Relaxed structures: Pd3Te8

In Pd3Te8, one Pd atom in 9 was replaced by Sn or Pt. All runs used one cell of 33 atoms, in which the atoms and the lattice relaxed.

Pd3Te8 (R-3), relaxed in HSE06:
{"group": "R-3", "cell": {"a": 9.392, "c": 10.771}, "sites": [["Pd", "9d", 0, 0.5, 0.5], ["Te", "6c", 0, 0, 0.1299], ["Te", "18f", 0.0026, 0.243, 0.4009]]}

Sn substituting for Pd in Pd3Te8 (R-3), 1 in 9, relaxed in r2SCAN:
{"group": "P-1", "cell": {"a": 9.56, "b": 9.605, "c": 10.911, "alpha": 89.81, "beta": 89.79, "gamma": 60.4}, "sites": [["Pd", "1g", 0, 0.5, 0.5], ["Pd", "1h", 0.5, 0.5, 0.5], ["Pd", "2i", 0.1625, 0.1683, 0.1643], ["Pd", "2i", 0.1662, 0.6645, 0.162], ["Pd", "2i", 0.3338, 0.8328, 0.8342], ["Sn", "1f", 0.5, 0, 0.5], ["Te", "2i", 0.0002, 0.0022, 0.871], ["Te", "2i", 0.01, 0.2421, 0.6026], ["Te", "2i", 0.084, 0.3433, 0.9388], ["Te", "2i", 0.0934, 0.5811, 0.7347], ["Te", "2i", 0.2148, 0.9972, 0.3867], ["Te", "2i", 0.2499, 0.7516, 0.6053], ["Te", "2i", 0.32, 0.36, 0.4575], ["Te", "2i", 0.3252, 0.0957, 0.7418], ["Te", "2i", 0.3318, 0.3339, 0.201], ["Te", "2i", 0.3373, 0.5759, 0.9332], ["Te", "2i", 0.4145, 0.6757, 0.2658], ["Te", "2i", 0.4199, 0.9142, 0.065]]}

Sn substituting for Pd in Pd3Te8 (R-3), 1 in 9, relaxed in PBEsol:
{"group": "P-1", "cell": {"a": 9.375, "b": 9.434, "c": 10.773, "alpha": 89.86, "beta": 89.81, "gamma": 60.57}, "sites": [["Pd", "1g", 0, 0.5, 0.5], ["Pd", "1h", 0.5, 0.5, 0.5], ["Pd", "2i", 0.1631, 0.1687, 0.1646], ["Pd", "2i", 0.1669, 0.6648, 0.163], ["Pd", "2i", 0.3329, 0.833, 0.8342], ["Sn", "1f", 0.5, 0, 0.5], ["Te", "2i", 0.0001, 0.9983, 0.133], ["Te", "2i", 0.0019, 0.2431, 0.6065], ["Te", "2i", 0.088, 0.3383, 0.9402], ["Te", "2i", 0.0909, 0.5759, 0.7313], ["Te", "2i", 0.2085, 0.0022, 0.3874], ["Te", "2i", 0.2494, 0.7568, 0.606], ["Te", "2i", 0.3202, 0.3595, 0.4602], ["Te", "2i", 0.3281, 0.0976, 0.7436], ["Te", "2i", 0.3334, 0.3331, 0.1957], ["Te", "2i", 0.3335, 0.5745, 0.9346], ["Te", "2i", 0.4193, 0.9096, 0.0641], ["Te", "2i", 0.4209, 0.6707, 0.2681]]}

Sn substituting for Pd in Pd3Te8 (R-3), 1 in 9, relaxed in HSE06:
{"group": "P-1", "cell": {"a": 9.449, "b": 9.499, "c": 10.896, "alpha": 89.71, "beta": 89.75, "gamma": 60.38}, "sites": [["Pd", "1g", 0, 0.5, 0.5], ["Pd", "1h", 0.5, 0.5, 0.5], ["Pd", "2i", 0.1615, 0.1686, 0.1639], ["Pd", "2i", 0.1649, 0.6652, 0.1608], ["Pd", "2i", 0.3346, 0.8331, 0.8334], ["Sn", "1f", 0.5, 0, 0.5], ["Te", "2i", 0.0005, 0.0028, 0.8716], ["Te", "2i", 0.0133, 0.2382, 0.599], ["Te", "2i", 0.0859, 0.3448, 0.9377], ["Te", "2i", 0.0978, 0.5794, 0.7382], ["Te", "2i", 0.2121, 0.9967, 0.3869], ["Te", "2i", 0.2481, 0.753, 0.6031], ["Te", "2i", 0.3189, 0.3622, 0.4558], ["Te", "2i", 0.3257, 0.0974, 0.7412], ["Te", "2i", 0.3293, 0.3359, 0.2014], ["Te", "2i", 0.3374, 0.5752, 0.9306], ["Te", "2i", 0.414, 0.6774, 0.2626], ["Te", "2i", 0.4205, 0.913, 0.0661]]}

Pt substituting for Pd in Pd3Te8 (R-3), 1 in 9, relaxed in r2SCAN:
{"group": "P-1", "cell": {"a": 9.49, "b": 9.499, "c": 10.801, "alpha": 89.89, "beta": 89.83, "gamma": 60.2}, "sites": [["Pd", "1c", 0, 0.5, 0], ["Pd", "1d", 0.5, 0, 0], ["Pd", "2i", 0.1663, 0.667, 0.3325], ["Pd", "2i", 0.1666, 0.1666, 0.3326], ["Pd", "2i", 0.334, 0.8331, 0.6673], ["Pt", "1e", 0.5, 0.5, 0], ["Te", "2i", 0.0009, 0.9988, 0.6303], ["Te", "2i", 0.0016, 0.7561, 0.8994], ["Te", "2i", 0.0878, 0.5774, 0.565], ["Te", "2i", 0.0912, 0.3321, 0.7678], ["Te", "2i", 0.2411, 0.0044, 0.8992], ["Te", "2i", 0.2462, 0.7559, 0.1008], ["Te", "2i", 0.3333, 0.3333, 0.2987], ["Te", "2i", 0.3335, 0.5771, 0.7703], ["Te", "2i", 0.3355, 0.3344, 0.0368], ["Te", "2i", 0.3361, 0.0887, 0.5662], ["Te", "2i", 0.4233, 0.9094, 0.2329], ["Te", "2i", 0.4234, 0.665, 0.4349]]}

Pt substituting for Pd in Pd3Te8 (R-3), 1 in 9, relaxed in PBEsol:
{"group": "P-1", "cell": {"a": 9.333, "b": 9.341, "c": 10.666, "alpha": 89.96, "beta": 89.89, "gamma": 60.18}, "sites": [["Pd", "1c", 0, 0.5, 0], ["Pd", "1d", 0.5, 0, 0], ["Pd", "2i", 0.1663, 0.6672, 0.3323], ["Pd", "2i", 0.1665, 0.1664, 0.3328], ["Pd", "2i", 0.3337, 0.8334, 0.667], ["Pt", "1e", 0.5, 0.5, 0], ["Te", "2i", 0.0008, 0.9994, 0.6341], ["Te", "2i", 0.0019, 0.24, 0.1027], ["Te", "2i", 0.0917, 0.3362, 0.7695], ["Te", "2i", 0.0924, 0.5772, 0.563], ["Te", "2i", 0.2411, 0.0001, 0.8967], ["Te", "2i", 0.2414, 0.7574, 0.1025], ["Te", "2i", 0.3317, 0.0932, 0.5638], ["Te", "2i", 0.3331, 0.3336, 0.3035], ["Te", "2i", 0.3344, 0.3334, 0.0335], ["Te", "2i", 0.3366, 0.5734, 0.7709], ["Te", "2i", 0.4241, 0.6688, 0.4365], ["Te", "2i", 0.4272, 0.9092, 0.2307]]}

Pt substituting for Pd in Pd3Te8 (R-3), 1 in 9, relaxed in HSE06:
{"group": "P-1", "cell": {"a": 9.378, "b": 9.39, "c": 10.766, "alpha": 89.83, "beta": 89.8, "gamma": 60.2}, "sites": [["Pd", "1c", 0, 0.5, 0], ["Pd", "1d", 0.5, 0, 0], ["Pd", "2i", 0.166, 0.167, 0.3327], ["Pd", "2i", 0.1662, 0.6672, 0.3323], ["Pd", "2i", 0.3344, 0.833, 0.6674], ["Pt", "1e", 0.5, 0.5, 0], ["Te", "2i", 0.0014, 0.9983, 0.63], ["Te", "2i", 0.0028, 0.7575, 0.9009], ["Te", "2i", 0.0897, 0.5748, 0.5661], ["Te", "2i", 0.0932, 0.3318, 0.7664], ["Te", "2i", 0.2389, 0.0055, 0.9007], ["Te", "2i", 0.2444, 0.7584, 0.0997], ["Te", "2i", 0.3331, 0.3332, 0.2986], ["Te", "2i", 0.3339, 0.5757, 0.77], ["Te", "2i", 0.3352, 0.3341, 0.0375], ["Te", "2i", 0.3366, 0.0906, 0.5681], ["Te", "2i", 0.4244, 0.9078, 0.2347], ["Te", "2i", 0.4254, 0.6646, 0.4333]]}
